Relaxed structures from a DFT study of Ta (Im-3m)

They can include metastable forms and reference structures, such as a clean host or a free molecule. Learned potentials proposed many of the starting structures, and made any amorphous part.

A crystal (Ta), relaxed in rev-vdW-DF2:
1
Lattice="-1.6497 1.6497 1.6497 1.6497 -1.6497 1.6497 1.6497 1.6497 -1.6497" pbc="T T T"
Ta 0 0 0

A crystal (Ta), relaxed in r2SCAN+rVV10:
1
Lattice="-1.6469 1.6469 1.6469 1.6469 -1.6469 1.6469 1.6469 1.6469 -1.6469" pbc="T T T"
Ta 0 0 0

A crystal (Ta), relaxed in optB88-vdW:
1
Lattice="-1.655 1.655 1.655 1.655 -1.655 1.655 1.655 1.655 -1.655" pbc="T T T"
Ta 0 0 0

A crystal (Ta), relaxed in RPBE:
1
Lattice="-1.6694 1.6694 1.6694 1.6694 -1.6694 1.6694 1.6694 1.6694 -1.6694" pbc="T T T"
Ta 0 0 0
